Relaxed structures: YVOSe2

In YVOSe2, one Y atom in 6 was replaced by Ca, Ba or La. All runs used one cell of 30 atoms, in which the atoms and the lattice relaxed.

YVOSe2 (C2/m), spin-polarized, relaxed in r2SCAN:
{"group": "C2/m", "cell": {"a": 11.595, "b": 3.681, "c": 8.472, "beta": 93.57}, "sites": [["O", "4i", 0.1653, 0.5, 0.4438], ["Se", "4i", 0.0579, 0, 0.7059], ["Se", "4i", 0.1465, 0.5, 0.0547], ["V", "2a", 0, 0, 0], ["V", "2d", 0, 0.5, 0.5], ["Y", "4i", 0.226, 0, 0.3178]]}

Ca substituting for Y in YVOSe2 (C2/m), 1 in 6, spin-polarized, relaxed in r2SCAN:
30
Lattice="5.7599 -5.5335 0.0183 5.7599 5.5335 0.0183 -0.4995 0 8.49" pbc="T T T"
Se 7.403 -3.666 0.458
Se 7.424 0 0.469
Se 7.403 3.666 0.458
Se 4.99 -1.853 2.518
Se 10.719 0 2.538
Se 4.99 1.853 2.518
Y 8.197 -1.857 2.737
Ca 2.458 0 2.678
Y 8.197 1.857 2.737
O 7.416 -3.637 3.831
O 7.452 0 3.804
O 7.416 3.637 3.831
V 5.48 0 4.247
V 5.536 -3.694 4.253
V 5.536 3.694 4.253
O 3.587 -3.687 4.734
O 3.587 3.687 4.734
O 3.615 0 4.784
Y 2.808 -1.834 5.781
Y 8.586 0 5.808
Y 2.808 1.834 5.781
Se 6.042 -1.84 6.013
Se 0.307 0 6
Se 6.042 1.84 6.013
Se 3.596 0 8.041
Se 3.594 -3.693 8.051
Se 3.594 3.693 8.051
V 5.25 -1.836 8.505
V -0.489 0 8.485
V 5.25 1.836 8.505

Ca substituting for Y in YVOSe2 (C2/m), 1 in 6, spin-polarized, relaxed in PBEsol:
30
Lattice="5.6962 -5.4942 0.0326 5.6962 5.4942 0.0326 -0.4722 0 8.2563" pbc="T T T"
Se 7.298 -3.617 0.4
Se 7.411 0 0.41
Se 7.298 3.617 0.4
Se 4.967 -1.825 2.458
Se 10.614 0 2.486
Se 4.967 1.825 2.458
Y 8.144 -1.838 2.645
Ca 2.429 0 2.579
Y 8.144 1.838 2.645
O 7.353 -3.606 3.721
O 7.373 0 3.694
O 7.353 3.606 3.721
V 5.481 -3.66 4.142
V 5.481 3.66 4.142
V 5.417 0 4.164
O 3.56 -3.662 4.64
O 3.56 3.662 4.64
O 3.592 0 4.695
Y 2.757 -1.84 5.679
Y 8.479 0 5.717
Y 2.757 1.84 5.679
Se 0.295 0 5.826
Se 5.995 -1.816 5.874
Se 5.995 1.816 5.874
Se 3.603 -3.632 7.899
Se 3.517 0 7.866
Se 3.603 3.632 7.899
V 5.212 -1.727 8.283
V -0.468 0 8.254
V 5.212 1.727 8.283

Ba substituting for Y in YVOSe2 (C2/m), 1 in 6, spin-polarized, relaxed in r2SCAN:
30
Lattice="5.7861 -5.6511 0.0877 5.7861 5.6511 0.0877 -0.4023 0 8.4957" pbc="T T T"
V 5.734 -1.724 0.087
V 5.734 1.724 0.087
Se 7.329 -3.62 0.389
Se 7.329 3.62 0.389
Se 7.498 0 0.55
Ba 2.521 0 2.511
Se 5.137 -1.896 2.641
Se 5.137 1.896 2.641
Se 10.785 0 2.661
Y 8.28 -1.838 2.867
Y 8.28 1.838 2.867
O 7.544 0 3.924
O 7.519 -3.583 3.983
O 7.519 3.583 3.983
V 5.613 -3.743 4.349
V 5.613 3.743 4.349
V 5.557 0 4.409
O 9.453 -1.849 4.887
O 3.702 0 4.935
O 9.453 1.849 4.887
Y 2.894 -1.921 5.824
Y 2.894 1.921 5.824
Y 8.681 0 5.938
Se 0.343 0 5.954
Se 6.125 -1.843 6.108
Se 6.125 1.843 6.108
Se 3.761 -3.73 8.11
Se 3.648 0 8.065
Se 3.761 3.73 8.11
V 11.136 0 8.645

Ba substituting for Y in YVOSe2 (C2/m), 1 in 6, spin-polarized, relaxed in PBEsol:
30
Lattice="5.7253 -5.5989 0.1062 5.7253 5.5989 0.1062 -0.3672 0 8.247" pbc="T T T"
V 5.659 -1.686 0.111
V 5.659 1.686 0.111
Se 7.256 -3.597 0.341
Se 7.256 3.597 0.341
Se 7.444 0 0.476
Ba 2.524 0 2.43
Se 5.132 -1.861 2.567
Se 10.727 0 2.64
Se 5.132 1.861 2.567
Y 8.231 -1.826 2.76
Y 8.231 1.826 2.76
O 7.501 0 3.814
O 7.448 -3.555 3.875
O 7.448 3.555 3.875
V 5.559 -3.714 4.225
V 5.559 3.714 4.225
V 5.494 0 4.294
O 3.646 -3.748 4.71
O 3.646 3.748 4.71
O 3.719 0 4.826
Y 2.818 -1.917 5.733
Y 2.818 1.917 5.733
Se 0.366 0 5.782
Y 8.604 0 5.846
Se 6.077 -1.827 5.953
Se 6.077 1.827 5.953
Se 3.617 0 7.836
Se 3.738 -3.681 7.983
Se 3.738 3.681 7.983
V 11.038 0 8.41

La substituting for Y in YVOSe2 (C2/m), 1 in 6, spin-polarized, relaxed in r2SCAN:
30
Lattice="5.8009 -5.5914 0.0585 5.8009 5.5914 0.0585 -0.4446 0 8.4276" pbc="T T T"
V 5.774 -1.831 0.058
V 5.774 1.831 0.058
Se 7.44 -3.667 0.441
Se 7.44 3.667 0.441
Se 7.461 0 0.517
Se 5.054 -1.878 2.567
La 2.492 0 2.58
Se 10.821 0 2.588
Se 5.054 1.878 2.567
Y 8.314 -1.828 2.758
Y 8.314 1.828 2.758
O 7.533 -3.635 3.845
O 7.529 0 3.825
O 7.533 3.635 3.845
V 5.588 -3.718 4.28
V 5.574 0 4.315
V 5.588 3.718 4.28
O 3.647 -3.753 4.737
O 3.647 3.753 4.737
O 3.644 0 4.789
Y 2.872 -1.888 5.794
Y 2.872 1.888 5.794
Se 0.341 0 5.918
Y 8.65 0 5.861
Se 6.129 -1.848 6.017
Se 6.129 1.848 6.017
Se 3.686 -3.731 8.028
Se 3.644 0 8.046
Se 3.686 3.731 8.028
V 11.148 0 8.524

La substituting for Y in YVOSe2 (C2/m), 1 in 6, spin-polarized, relaxed in PBEsol:
30
Lattice="5.7016 -5.5712 0.0727 5.7016 5.5712 0.0727 -0.4141 0 8.2056" pbc="T T T"
V 5.667 -1.699 0.081
V 5.667 1.699 0.081
Se 7.267 -3.617 0.395
Se 7.429 0 0.437
Se 7.267 3.617 0.395
Se 5.005 -1.849 2.506
La 2.464 0 2.495
Se 5.005 1.849 2.506
Se 10.683 0 2.564
Y 8.201 -1.833 2.676
Y 8.201 1.833 2.676
O 7.429 -3.629 3.738
O 7.429 0 3.716
O 7.429 3.629 3.738
V 5.497 -3.7 4.182
V 5.485 0 4.208
V 5.497 3.7 4.182
O 9.278 -1.843 4.728
O 3.597 0 4.703
O 9.278 1.843 4.728
Y 2.796 -1.884 5.681
Y 2.796 1.884 5.681
Se 0.336 0 5.766
Y 8.521 0 5.768
Se 6.025 -1.833 5.88
Se 6.025 1.833 5.88
Se 3.689 -3.669 7.905
Se 3.527 0 7.859
Se 3.689 3.669 7.905
V 10.974 0 8.318
